Relaxed structures from a DFT study of Re on W's site in free-standing monolayer WSSe (Janus 2H)

They can include metastable forms and reference structures, such as a clean host or a free molecule. Learned potentials proposed many of the starting structures, and made any amorphous part.

A slab (ReS36Se36W35, charge -1), relaxed in rev-vdW-DF2:
108
Lattice="19.4273 0 0 -9.7137 16.8245 0 0 0 19" pbc="T T F"
Se -8.02 15.847 7.77
Se 4.856 15.89 7.849
Se -0.053 1.8 7.938
Se 3.218 1.855 7.875
Se 6.467 1.863 7.875
Se 9.702 1.87 7.875
Se 12.93 1.882 7.871
Se 16.143 1.896 7.875
Se 1.604 4.638 7.883
Se -1.619 4.674 7.85
Se 4.845 4.659 7.886
Se 8.084 4.675 7.88
Se 11.321 4.68 7.875
Se 14.549 4.686 7.871
Se -3.238 7.47 7.877
Se 0.003 7.464 7.882
Se 3.236 7.466 7.882
Se 6.472 7.48 7.882
Se 9.707 7.486 7.88
Se 12.945 7.487 7.876
Se -4.847 10.277 7.871
Se -1.609 10.273 7.874
Se 1.629 10.276 7.876
Se 4.866 10.288 7.881
Se 8.101 10.299 7.885
Se 11.334 10.292 7.874
Se -6.46 13.077 7.873
Se -3.221 13.076 7.866
Se 0.012 13.081 7.873
Se 3.251 13.089 7.881
Se 6.499 13.117 7.882
Se 9.717 13.11 7.874
Se -4.841 15.881 7.873
Se -1.61 15.884 7.87
Se 1.625 15.893 7.876
Se 8.129 15.971 7.938
W 16.097 0.06 9.6
W 1.599 2.775 9.599
W 4.847 2.78 9.593
W 8.083 2.802 9.591
W 11.314 2.81 9.589
W 14.538 2.823 9.594
W 17.71 2.854 9.601
W -3.23 5.602 9.589
W -0.011 5.589 9.594
W 3.224 5.591 9.595
W 6.466 5.608 9.595
W 9.706 5.613 9.592
W 12.937 5.621 9.589
W -4.855 8.415 9.589
W -1.617 8.407 9.589
W 1.621 8.408 9.593
W 4.857 8.412 9.595
W 8.09 8.421 9.595
W 11.329 8.423 9.591
W -6.463 11.208 9.589
W -3.228 11.212 9.586
W 0.011 11.21 9.589
W 3.243 11.217 9.592
W 6.484 11.237 9.594
W 9.73 11.237 9.593
W -4.834 14.007 9.582
W -1.61 14.014 9.585
W 1.624 14.021 9.588
W 4.868 14.04 9.592
W -8.06 14.064 9.585
W 8.11 14.052 9.598
Re -9.474 16.686 9.594
W -6.496 16.772 9.585
W -3.224 16.817 9.589
W -0.001 16.822 9.588
W 3.247 16.82 9.588
S -0.055 1.782 11.061
S 3.225 1.839 11.129
S 6.47 1.859 11.134
S 9.702 1.867 11.129
S 12.925 1.871 11.13
S 16.131 1.903 11.149
S 1.603 4.643 11.136
S 4.846 4.657 11.131
S 8.086 4.673 11.132
S 11.323 4.679 11.131
S 14.555 4.695 11.13
S -3.238 7.475 11.128
S 0 7.468 11.128
S 3.235 7.468 11.134
S 6.472 7.48 11.136
S 9.71 7.485 11.132
S 12.948 7.488 11.13
S -4.846 10.279 11.13
S -1.611 10.277 11.128
S 1.625 10.278 11.133
S 4.864 10.289 11.133
S 8.103 10.3 11.13
S 11.339 10.292 11.134
S -6.456 13.08 11.12
S -3.223 13.077 11.129
S 0.008 13.082 11.128
S 3.246 13.091 11.127
S 6.494 13.115 11.135
S 9.733 13.113 11.129
S -4.842 15.875 11.121
S -1.611 15.882 11.13
S 1.621 15.891 11.128
S 8.143 15.981 11.06
S -1.627 4.688 11.162
S -8.005 15.838 11.23
S 4.84 15.89 11.161
